Relaxed crystal structures

SrC2 (R-3m), relaxed in r2SCAN:
{"group": "R-3m", "cell": {"a": 4.993, "c": 6.924}, "sites": [["Sr", "3a", 0, 0, 0], ["C", "6c", 0, 0, 0.4093]]}

SrC2 (R-3m), relaxed in r2SCAN:
{"group": "R-3m", "cell": {"a": 6.629, "c": 11.502}, "sites": [["Sr", "3b", 0, 0, 0.5], ["Sr", "6c", 0, 0, 0.2152], ["C", "18h", 0.1272, 0.8728, 0.0011]]}

SrC2 (R-3m), relaxed in r2SCAN:
{"group": "R-3m", "cell": {"a": 7.789, "c": 8.502}, "sites": [["Sr", "9e", 0.5, 0, 0], ["C", "18h", 0.1055, 0.8945, 0.0016]]}

SrC2 (Cmcm), relaxed in r2SCAN:
{"group": "Cmcm", "cell": {"a": 4.079, "b": 9.232, "c": 4.809}, "sites": [["Sr", "4c", 0, 0.1443, 0.25], ["C", "8f", 0, 0.4425, 0.1048]]}

SrC2 (I4/mcm), relaxed in r2SCAN:
{"group": "I4/mcm", "cell": {"a": 5.47, "c": 6.948}, "sites": [["Sr", "4a", 0, 0, 0.25], ["C", "8h", 0.0806, 0.5806, 0]]}

SrC2 (Pmna), relaxed in r2SCAN:
{"group": "Pmna", "cell": {"a": 4.824, "b": 3.69, "c": 5.758}, "sites": [["Sr", "2a", 0, 0, 0], ["C", "4h", 0, 0.4066, 0.4089]]}

SrC2 (C2/c), relaxed in r2SCAN:
{"group": "C2/c", "cell": {"a": 3.894, "b": 10.989, "c": 5.065, "beta": 98.63}, "sites": [["Sr", "4e", 0, 0.3807, 0.25], ["C", "8f", 0.0807, 0.1218, 0.1517]]}

SrC2 (C2/m), relaxed in r2SCAN:
{"group": "C2/m", "cell": {"a": 5.812, "b": 5.605, "c": 12.758, "beta": 98.98}, "sites": [["Sr", "4i", 0.6535, 0, 0.1126], ["Sr", "4i", 0.2499, 0, 0.3206], ["C", "2a", 0, 0, 0], ["C", "4i", 0.1479, 0, 0.0918], ["C", "4i", 0.721, 0, 0.3196], ["C", "4i", 0.8488, 0, 0.412], ["C", "2c", 0, 0, 0.5]]}

SrC2 (P-1), relaxed in r2SCAN:
{"group": "P-1", "cell": {"a": 3.961, "b": 4.126, "c": 12.804, "alpha": 93.42, "beta": 101.74, "gamma": 88.44}, "sites": [["Sr", "2i", 0.5877, 0.6964, 0.1105], ["Sr", "2i", 0.2402, 0.2459, 0.3207], ["C", "1a", 0, 0, 0], ["C", "2i", 0.0717, 0.1724, 0.0935], ["C", "2i", 0.7125, 0.7151, 0.3183], ["C", "2i", 0.8484, 0.8422, 0.4114], ["C", "1b", 0, 0, 0.5]]}

SrC2 (P2), relaxed in r2SCAN:
{"group": "P2", "cell": {"a": 4.127, "b": 3.955, "c": 12.577, "beta": 93.12}, "sites": [["Sr", "2e", 0.2461, 0, 0.3218], ["Sr", "2e", 0.3029, 0.4853, 0.8902], ["C", "1a", 0, 0.9852, 0], ["C", "1b", 0, 0.654, 0.5], ["C", "2e", 0.1581, 0.5392, 0.5888], ["C", "2e", 0.1733, 0.9859, 0.0931], ["C", "2e", 0.282, 0.4843, 0.6829]]}

SrC2 (C2/m), relaxed in r2SCAN:
{"group": "C2/m", "cell": {"a": 5.846, "b": 5.786, "c": 4.291, "beta": 127.84}, "sites": [["Sr", "2a", 0, 0, 0], ["C", "4i", 0.3968, 0, 0.819]]}

SrC2 (P2), relaxed in PBEsol:
{"group": "P2", "cell": {"a": 4.083, "b": 3.909, "c": 12.486, "beta": 92.31}, "sites": [["Sr", "2e", 0.2387, 0, 0.3203], ["Sr", "2e", 0.3074, 0.4858, 0.8903], ["C", "1a", 0, 0.9855, 0], ["C", "1b", 0, 0.6396, 0.5], ["C", "2e", 0.1636, 0.5349, 0.5892], ["C", "2e", 0.1739, 0.9863, 0.0935], ["C", "2e", 0.29, 0.4853, 0.6842]]}

SrC2 (C2/m), relaxed in PBEsol:
{"group": "C2/m", "cell": {"a": 5.751, "b": 5.54, "c": 12.665, "beta": 98.46}, "sites": [["Sr", "4i", 0.2485, 0, 0.3193], ["Sr", "4i", 0.3494, 0, 0.8876], ["C", "2a", 0, 0, 0], ["C", "2c", 0, 0, 0.5], ["C", "4i", 0.1501, 0, 0.0921], ["C", "4i", 0.1526, 0, 0.5885], ["C", "4i", 0.2809, 0, 0.6817]]}

SrC2 (P-6m2), relaxed in PBEsol:
{"group": "P-6m2", "cell": {"a": 4.308, "c": 13.784}, "sites": [["Sr", "1c", "1/3", "2/3", 0], ["Sr", "2i", "2/3", "1/3", 0.2117], ["Sr", "1b", 0, 0, 0.5], ["C", "1a", 0, 0, 0], ["C", "2g", 0, 0, 0.097], ["C", "2h", "1/3", "2/3", 0.3092], ["C", "2h", "1/3", "2/3", 0.4025], ["C", "1d", "1/3", "2/3", 0.5]]}

SrC2 (Pa-3), relaxed in PBEsol:
{"group": "Pa-3", "cell": {"a": 6.097}, "sites": [["Sr", "4a", 0, 0, 0], ["C", "8c", 0.4405, 0.4405, 0.4405]]}

SrC2 (Cmcm), relaxed in r2SCAN:
{"group": "Cmcm", "cell": {"a": 5.064, "b": 5.447, "c": 7.242}, "sites": [["Sr", "4c", 0, 0.5399, 0.25], ["C", "8f", 0, 0.1031, 0.0387]]}

SrC2 (P2/c), relaxed in r2SCAN:
{"group": "P2/c", "cell": {"a": 12.569, "b": 3.959, "c": 8.242, "beta": 93.39}, "sites": [["Sr", "4g", 0.3226, 0.5173, 0.3756], ["Sr", "4g", 0.8901, -0.0058, 0.4007], ["C", "2e", 0, 0.497, 0.25], ["C", "2f", 0.5, 0.1704, 0.25], ["C", "4g", 0.5891, 0.0494, 0.3277], ["C", "4g", 0.0933, 0.4983, 0.3372], ["C", "4g", 0.6827, -0.015, 0.3894]]}
